Relaxed structures from a DFT study of an ordered alloy with Si on 1 of 8 N sites in GaN (P63mc); wurtzite structure, neutral Ga8N7Si cell of symmetry P3m1, in tension along [0001]

They can include metastable forms, forms that only their symmetry keeps from distorting, and reference structures, such as a clean host or a free molecule. Many lattices were held, and may come from another functional.

The crystal with its guest (Ga8N7Si), relaxed in r2SCAN with the lattice free:
{"group": "P3m1", "cell": {"a": 6.542, "c": 5.414}, "sites": [["Ga", "1a", 0, 0, 0.4908], ["Ga", "1c", "2/3", "1/3", 0.0655], ["Ga", "3d", 0.0332, 0.5166, 0.4824], ["Ga", "3d", 0.1665, 0.3331, 0.9912], ["N", "1a", 0, 0, 0.1173], ["N", "3d", 0.0174, 0.5087, 0.1254], ["N", "3d", 0.1649, 0.3298, 0.6223], ["Si", "1c", "2/3", "1/3", 0.6466]]}

The crystal with its guest (Ga8N7Si), relaxed in r2SCAN with its tensile strain held at 1% and its other strains free:
{"group": "P3m1", "cell": {"a": 6.528, "c": 5.468}, "sites": [["Ga", "1a", 0, 0, 0.9362], ["Ga", "1c", "2/3", "1/3", 0.5096], ["Ga", "3d", 0.1831, 0.3661, 0.5187], ["Ga", "3d", 0.5001, 0.0002, 0.0094], ["N", "1c", "2/3", "1/3", 0.8822], ["N", "3d", 0.1752, 0.3504, 0.8735], ["N", "3d", 0.5017, 0.0034, 0.3771], ["Si", "1a", 0, 0, 0.352]]}

The crystal with its guest (Ga8N7Si), relaxed in r2SCAN with its tensile strain held at 2.5% and its other strains free:
{"group": "P3m1", "cell": {"a": 6.51, "c": 5.549}, "sites": [["Ga", "1a", 0, 0, 0.491], ["Ga", "1c", "2/3", "1/3", 0.061], ["Ga", "3d", 0.0321, 0.516, 0.4797], ["Ga", "3d", 0.1666, 0.3332, 0.9902], ["N", "1a", 0, 0, 0.1186], ["N", "3d", 0.0165, 0.5082, 0.1277], ["N", "3d", 0.1652, 0.3304, 0.6237], ["Si", "1c", "2/3", "1/3", 0.6496]]}

The crystal with its guest (Ga8N7Si), relaxed in r2SCAN with its tensile strain held at 5% and its other strains free:
{"group": "P3m1", "cell": {"a": 6.482, "c": 5.685}, "sites": [["Ga", "1b", "1/3", "2/3", 0.4931], ["Ga", "1c", "2/3", "1/3", 0.0579], ["Ga", "3d", 0.1667, 0.3334, 0.9903], ["Ga", "3d", 0.3025, 0.1513, 0.4775], ["N", "1b", "1/3", "2/3", 0.1177], ["N", "3d", 0.1678, 0.3356, 0.6237], ["N", "3d", 0.3177, 0.1588, 0.1295], ["Si", "1c", "2/3", "1/3", 0.6523]]}

The crystal with its guest (Ga8N7Si), relaxed in r2SCAN with its tensile strain held at 7.5% and its other strains free:
{"group": "P3m1", "cell": {"a": 6.463, "c": 5.82}, "sites": [["Ga", "1a", 0, 0, 0.9452], ["Ga", "1c", "2/3", "1/3", 0.5016], ["Ga", "3d", 0.1814, 0.3628, 0.5246], ["Ga", "3d", 0.5, 0, 0.0083], ["N", "1c", "2/3", "1/3", 0.8847], ["N", "3d", 0.174, 0.3481, 0.8693], ["N", "3d", 0.5006, 0.0011, 0.3774], ["Si", "1a", 0, 0, 0.3457]]}

The crystal with its guest (Ga8N7Si), relaxed in r2SCAN with its tensile strain held at 12.5% and its other strains free:
{"group": "P3m1", "cell": {"a": 6.465, "c": 6.091}, "sites": [["Ga", "1b", "1/3", "2/3", 0.6402], ["Ga", "1c", "2/3", "1/3", 0.0486], ["Ga", "3d", 0.16, 0.3199, 0.9904], ["Ga", "3d", 0.3059, 0.1529, 0.4731], ["N", "1b", "1/3", "2/3", 0.9805], ["N", "3d", 0.1589, 0.3179, 0.6228], ["N", "3d", 0.3211, 0.1605, 0.1332], ["Si", "1c", "2/3", "1/3", 0.656]]}

The crystal with its guest (Ga8N7Si), relaxed in r2SCAN with its tensile strain held at 8.75% and its other strains free:
{"group": "P3m1", "cell": {"a": 6.455, "c": 5.888}, "sites": [["Ga", "1a", 0, 0, 0.5042], ["Ga", "1b", "1/3", "2/3", 0.0535], ["Ga", "3d", 0.3335, 0.1668, 0.9936], ["Ga", "3d", 0.5144, 0.0287, 0.4743], ["N", "1a", 0, 0, 0.1107], ["N", "3d", 0.3332, 0.1666, 0.621], ["N", "3d", 0.507, 0.0141, 0.1312], ["Si", "1b", "1/3", "2/3", 0.6557]]}

The crystal with its guest (Ga8N7Si), relaxed in r2SCAN with its tensile strain held at 10.32% and its other strains free:
{"group": "P3m1", "cell": {"a": 6.446, "c": 5.973}, "sites": [["Ga", "1a", 0, 0, 0.5246], ["Ga", "1b", "1/3", "2/3", 0.0516], ["Ga", "3d", 0.334, 0.167, 0.9956], ["Ga", "3d", 0.5137, 0.0274, 0.4718], ["N", "1a", 0, 0, 0.0958], ["N", "3d", 0.3361, 0.1681, 0.6195], ["N", "3d", 0.5067, 0.0134, 0.1317], ["Si", "1b", "1/3", "2/3", 0.6565]]}

The crystal with its guest (Ga8N7Si), relaxed in r2SCAN with its tensile strain held at 10% and its other strains free:
{"group": "P3m1", "cell": {"a": 6.448, "c": 5.955}, "sites": [["Ga", "1a", 0, 0, 0.5173], ["Ga", "1c", "2/3", "1/3", 0.0519], ["Ga", "3d", 0.0278, 0.5139, 0.4726], ["Ga", "3d", 0.1669, 0.3338, 0.9952], ["N", "1a", 0, 0, 0.1011], ["N", "3d", 0.0135, 0.5068, 0.1315], ["N", "3d", 0.1675, 0.3351, 0.6198], ["Si", "1c", "2/3", "1/3", 0.6562]]}

The crystal with its guest (Ga8N7Si), relaxed in r2SCAN with its tensile strain held at 9.58% and its other strains free:
{"group": "P3m1", "cell": {"a": 6.45, "c": 5.933}, "sites": [["Ga", "1a", 0, 0, 0.9478], ["Ga", "1c", "2/3", "1/3", 0.4901], ["Ga", "3d", 0.0003, 0.5001, 0.0052], ["Ga", "3d", 0.1808, 0.3616, 0.5265], ["N", "1c", "2/3", "1/3", 0.8935], ["N", "3d", 0.0007, 0.5004, 0.3799], ["N", "3d", 0.1735, 0.3471, 0.8686], ["Si", "1a", 0, 0, 0.344]]}

The crystal with its guest (Ga8N7Si), relaxed in PBEsol with the lattice free:
{"group": "P3m1", "cell": {"a": 6.532, "c": 5.412}, "sites": [["Ga", "1a", 0, 0, 0.4896], ["Ga", "1b", "1/3", "2/3", 0.0696], ["Ga", "3d", 0.3327, 0.1663, 0.9902], ["Ga", "3d", 0.5169, 0.0339, 0.482], ["N", "1a", 0, 0, 0.1171], ["N", "3d", 0.3291, 0.1645, 0.6223], ["N", "3d", 0.5088, 0.0177, 0.125], ["Si", "1b", "1/3", "2/3", 0.6489]]}

The crystal with its guest (Ga8N7Si), relaxed in PBEsol with its tensile strain held at 1% and its other strains free:
{"group": "P3m1", "cell": {"a": 6.518, "c": 5.466}, "sites": [["Ga", "1a", 0, 0, 0.9324], ["Ga", "1c", "2/3", "1/3", 0.5103], ["Ga", "3d", 0.1834, 0.3668, 0.5192], ["Ga", "3d", 0.5003, 0.0006, 0.0102], ["N", "1c", "2/3", "1/3", 0.8823], ["N", "3d", 0.1753, 0.3507, 0.8739], ["N", "3d", 0.502, 0.004, 0.377], ["Si", "1a", 0, 0, 0.3499]]}

The crystal with its guest (Ga8N7Si), relaxed in PBEsol with its tensile strain held at 2.5% and its other strains free:
{"group": "P3m1", "cell": {"a": 6.498, "c": 5.547}, "sites": [["Ga", "1a", 0, 0, 0.935], ["Ga", "1c", "2/3", "1/3", 0.5102], ["Ga", "3d", 0.183, 0.366, 0.5208], ["Ga", "3d", 0.5003, 0.0005, 0.0108], ["N", "1c", "2/3", "1/3", 0.8816], ["N", "3d", 0.1751, 0.3502, 0.8726], ["N", "3d", 0.5018, 0.0036, 0.3761], ["Si", "1a", 0, 0, 0.3481]]}

The crystal with its guest (Ga8N7Si), relaxed in PBEsol with its tensile strain held at 5% and its other strains free:
{"group": "P3m1", "cell": {"a": 6.47, "c": 5.683}, "sites": [["Ga", "1a", 0, 0, 0.9386], ["Ga", "1c", "2/3", "1/3", 0.5089], ["Ga", "3d", 0.1824, 0.3648, 0.5231], ["Ga", "3d", 0.5002, 0.0003, 0.011], ["N", "1c", "2/3", "1/3", 0.8818], ["N", "3d", 0.1747, 0.3494, 0.8707], ["N", "3d", 0.5014, 0.0029, 0.3757], ["Si", "1a", 0, 0, 0.3454]]}

The crystal with its guest (Ga8N7Si), relaxed in PBEsol with its tensile strain held at 7.5% and its other strains free:
{"group": "P3m1", "cell": {"a": 6.447, "c": 5.818}, "sites": [["Ga", "1a", 0, 0, 0.5046], ["Ga", "1b", "1/3", "2/3", 0.9417], ["Ga", "3d", 0.333, 0.1665, 0.0098], ["Ga", "3d", 0.5151, 0.0303, 0.5254], ["N", "1a", 0, 0, 0.8837], ["N", "3d", 0.3316, 0.1658, 0.3764], ["N", "3d", 0.5076, 0.0152, 0.8693], ["Si", "1b", "1/3", "2/3", 0.3429]]}

The crystal with its guest (Ga8N7Si), relaxed in PBEsol with its tensile strain held at 12.5% and its other strains free:
{"group": "P3m1", "cell": {"a": 6.451, "c": 6.089}, "sites": [["Ga", "1a", 0, 0, 0.6398], ["Ga", "1b", "1/3", "2/3", 0.0516], ["Ga", "3d", 0.3475, 0.1737, 0.9879], ["Ga", "3d", 0.5141, 0.0283, 0.4726], ["N", "1a", 0, 0, 0.9773], ["N", "3d", 0.349, 0.1745, 0.6243], ["N", "3d", 0.5062, 0.0125, 0.1339], ["Si", "1b", "1/3", "2/3", 0.6591]]}

The crystal with its guest (Ga8N7Si), relaxed in PBEsol with its tensile strain held at 8.75% and its other strains free:
{"group": "P3m1", "cell": {"a": 6.44, "c": 5.886}, "sites": [["Ga", "1b", "1/3", "2/3", 0.5011], ["Ga", "1c", "2/3", "1/3", 0.057], ["Ga", "3d", 0.1668, 0.3336, 0.9917], ["Ga", "3d", 0.3038, 0.1519, 0.4734], ["N", "1b", "1/3", "2/3", 0.1125], ["N", "3d", 0.167, 0.3341, 0.6222], ["N", "3d", 0.3187, 0.1593, 0.1312], ["Si", "1c", "2/3", "1/3", 0.6581]]}

The crystal with its guest (Ga8N7Si), relaxed in PBEsol with its tensile strain held at 10.94% and its other strains free:
{"group": "P3m1", "cell": {"a": 6.43, "c": 6.004}, "sites": [["Ga", "1a", 0, 0, 0.5165], ["Ga", "1b", "1/3", "2/3", 0.0541], ["Ga", "3d", 0.3336, 0.1668, 0.9958], ["Ga", "3d", 0.514, 0.0279, 0.4712], ["N", "1a", 0, 0, 0.1012], ["N", "3d", 0.3351, 0.1676, 0.6186], ["N", "3d", 0.5067, 0.0135, 0.1321], ["Si", "1b", "1/3", "2/3", 0.6596]]}

The crystal with its guest (Ga8N7Si), relaxed in PBEsol with its tensile strain held at 10.63% and its other strains free:
{"group": "P3m1", "cell": {"a": 6.431, "c": 5.987}, "sites": [["Ga", "1b", "1/3", "2/3", 0.5195], ["Ga", "1c", "2/3", "1/3", 0.0548], ["Ga", "3d", 0.1665, 0.333, 0.994], ["Ga", "3d", 0.3053, 0.1526, 0.471], ["N", "1b", "1/3", "2/3", 0.0987], ["N", "3d", 0.1656, 0.3311, 0.6203], ["N", "3d", 0.3195, 0.1598, 0.1318], ["Si", "1c", "2/3", "1/3", 0.6594]]}

The crystal with its guest (Ga8N7Si), relaxed in PBEsol with its tensile strain held at 10% and its other strains free:
{"group": "P3m1", "cell": {"a": 6.432, "c": 5.953}, "sites": [["Ga", "1a", 0, 0, 0.5099], ["Ga", "1b", "1/3", "2/3", 0.0555], ["Ga", "3d", 0.3334, 0.1667, 0.9932], ["Ga", "3d", 0.5144, 0.0287, 0.4722], ["N", "1a", 0, 0, 0.1061], ["N", "3d", 0.3341, 0.1671, 0.6211], ["N", "3d", 0.5071, 0.0141, 0.1315], ["Si", "1b", "1/3", "2/3", 0.6589]]}

The crystal with its guest (Ga8N7Si), relaxed in RPBE with the lattice free:
{"group": "P3m1", "cell": {"a": 6.667, "c": 5.511}, "sites": [["Ga", "1a", 0, 0, 0.4906], ["Ga", "1b", "1/3", "2/3", 0.0651], ["Ga", "3d", 0.3331, 0.1665, 0.9914], ["Ga", "3d", 0.5166, 0.0331, 0.4825], ["N", "1a", 0, 0, 0.117], ["N", "3d", 0.3298, 0.1649, 0.6223], ["N", "3d", 0.5086, 0.0172, 0.1255], ["Si", "1b", "1/3", "2/3", 0.6462]]}

The crystal with its guest (Ga8N7Si), relaxed in RPBE with its tensile strain held at 1% and its other strains free:
{"group": "P3m1", "cell": {"a": 6.653, "c": 5.566}, "sites": [["Ga", "1a", 0, 0, 0.4907], ["Ga", "1c", "2/3", "1/3", 0.0633], ["Ga", "3d", 0.0327, 0.5164, 0.4815], ["Ga", "3d", 0.1666, 0.3331, 0.9911], ["N", "1a", 0, 0, 0.1174], ["N", "3d", 0.0168, 0.5084, 0.1264], ["N", "3d", 0.165, 0.33, 0.6227], ["Si", "1c", "2/3", "1/3", 0.6475]]}

The crystal with its guest (Ga8N7Si), relaxed in RPBE with its tensile strain held at 2.5% and its other strains free:
{"group": "P3m1", "cell": {"a": 6.636, "c": 5.648}, "sites": [["Ga", "1a", 0, 0, 0.9392], ["Ga", "1c", "2/3", "1/3", 0.5089], ["Ga", "3d", 0.1827, 0.3654, 0.52], ["Ga", "3d", 0.5001, 0.0002, 0.0093], ["N", "1c", "2/3", "1/3", 0.8821], ["N", "3d", 0.1748, 0.3496, 0.8724], ["N", "3d", 0.5015, 0.003, 0.3766], ["Si", "1a", 0, 0, 0.3508]]}

The crystal with its guest (Ga8N7Si), relaxed in RPBE with its tensile strain held at 5% and its other strains free:
{"group": "P3m1", "cell": {"a": 6.61, "c": 5.786}, "sites": [["Ga", "1a", 0, 0, 0.494], ["Ga", "1b", "1/3", "2/3", 0.0574], ["Ga", "3d", 0.3332, 0.1666, 0.9915], ["Ga", "3d", 0.5154, 0.0309, 0.4778], ["N", "1a", 0, 0, 0.1165], ["N", "3d", 0.3311, 0.1655, 0.6229], ["N", "3d", 0.5076, 0.0152, 0.1292], ["Si", "1b", "1/3", "2/3", 0.6519]]}

The crystal with its guest (Ga8N7Si), relaxed in RPBE with its tensile strain held at 7.5% and its other strains free:
{"group": "P3m1", "cell": {"a": 6.59, "c": 5.924}, "sites": [["Ga", "1a", 0, 0, 0.5008], ["Ga", "1b", "1/3", "2/3", 0.0543], ["Ga", "3d", 0.3331, 0.1665, 0.9938], ["Ga", "3d", 0.5148, 0.0296, 0.4756], ["N", "1a", 0, 0, 0.1126], ["N", "3d", 0.3323, 0.1662, 0.6211], ["N", "3d", 0.5071, 0.0141, 0.1302], ["Si", "1b", "1/3", "2/3", 0.6541]]}

The crystal with its guest (Ga8N7Si), relaxed in RPBE with its tensile strain held at 10% and its other strains free:
{"group": "P3m1", "cell": {"a": 6.578, "c": 6.062}, "sites": [["Ga", "1b", "1/3", "2/3", 0.5384], ["Ga", "1c", "2/3", "1/3", 0.0509], ["Ga", "3d", 0.1664, 0.3328, 0.9973], ["Ga", "3d", 0.3061, 0.1531, 0.4717], ["N", "1b", "1/3", "2/3", 0.0852], ["N", "3d", 0.1646, 0.3293, 0.6181], ["N", "3d", 0.3204, 0.1602, 0.1308], ["Si", "1c", "2/3", "1/3", 0.6555]]}

The crystal with its guest (Ga8N7Si), relaxed in RPBE with its tensile strain held at 6.25% and its other strains free:
{"group": "P3m1", "cell": {"a": 6.599, "c": 5.855}, "sites": [["Ga", "1a", 0, 0, 0.4974], ["Ga", "1c", "2/3", "1/3", 0.0558], ["Ga", "3d", 0.0302, 0.5151, 0.4766], ["Ga", "3d", 0.1665, 0.333, 0.9925], ["N", "1a", 0, 0, 0.115], ["N", "3d", 0.0147, 0.5074, 0.1297], ["N", "3d", 0.1659, 0.3317, 0.6222], ["Si", "1c", "2/3", "1/3", 0.653]]}

The crystal with its guest (Ga8N7Si), relaxed in RPBE with its tensile strain held at 8.58% and its other strains free:
{"group": "P3m1", "cell": {"a": 6.584, "c": 5.983}, "sites": [["Ga", "1a", 0, 0, 0.5064], ["Ga", "1c", "2/3", "1/3", 0.0529], ["Ga", "3d", 0.0289, 0.5145, 0.4745], ["Ga", "3d", 0.1665, 0.3329, 0.9956], ["N", "1a", 0, 0, 0.1096], ["N", "3d", 0.0136, 0.5068, 0.1304], ["N", "3d", 0.1666, 0.3333, 0.6195], ["Si", "1c", "2/3", "1/3", 0.6549]]}

The crystal with its guest (Ga8N7Si), relaxed in RPBE with its tensile strain held at 9.65% and its other strains free:
{"group": "P3m1", "cell": {"a": 6.579, "c": 6.042}, "sites": [["Ga", "1a", 0, 0, 0.4829], ["Ga", "1b", "1/3", "2/3", 0.9486], ["Ga", "3d", 0.3331, 0.1666, 0.0019], ["Ga", "3d", 0.514, 0.028, 0.5267], ["N", "1a", 0, 0, 0.8983], ["N", "3d", 0.3348, 0.1674, 0.3827], ["N", "3d", 0.5065, 0.013, 0.8693], ["Si", "1b", "1/3", "2/3", 0.3445]]}

The crystal with its guest (Ga8N7Si), relaxed in RPBE with its tensile strain held at 9.29% and its other strains free:
{"group": "P3m1", "cell": {"a": 6.58, "c": 6.023}, "sites": [["Ga", "1a", 0, 0, 0.5147], ["Ga", "1b", "1/3", "2/3", 0.0522], ["Ga", "3d", 0.3332, 0.1666, 0.9967], ["Ga", "3d", 0.5142, 0.0283, 0.4737], ["N", "1a", 0, 0, 0.1028], ["N", "3d", 0.3344, 0.1672, 0.6186], ["N", "3d", 0.5066, 0.0133, 0.1306], ["Si", "1b", "1/3", "2/3", 0.6554]]}
